Relaxed surfaces of AlSbTe (Pnma)

Miller indices refer to the conventional cell with roughly a = 7.5 Å, b = 4.2 Å, c = 11.8 Å. A slab's termination, or an adsorbate's site, needn't be the most stable one. Unless it was free, the lattice is the bulk crystal's, which may come from another functional.

A (001) slab (4 Al, 4 Sb and 4 Te atoms), relaxed in r2SCAN+rVV10:
12
Lattice="4.1322 0 0 0 7.5487 0 0 0 23.998" pbc="T T F"
Te 3.099 3.589 7.166
Sb 1.033 7.544 7.915
Al 1.033 4.926 8.224
Al 3.099 2.627 9.673
Sb 3.099 7.542 9.906
Te 1.033 3.967 10.737
Te 1.033 0.193 13.261
Sb 3.099 3.768 14.092
Al 3.099 6.402 14.325
Al 1.033 1.151 15.774
Sb 1.033 3.769 16.083
Te 3.099 7.363 16.832
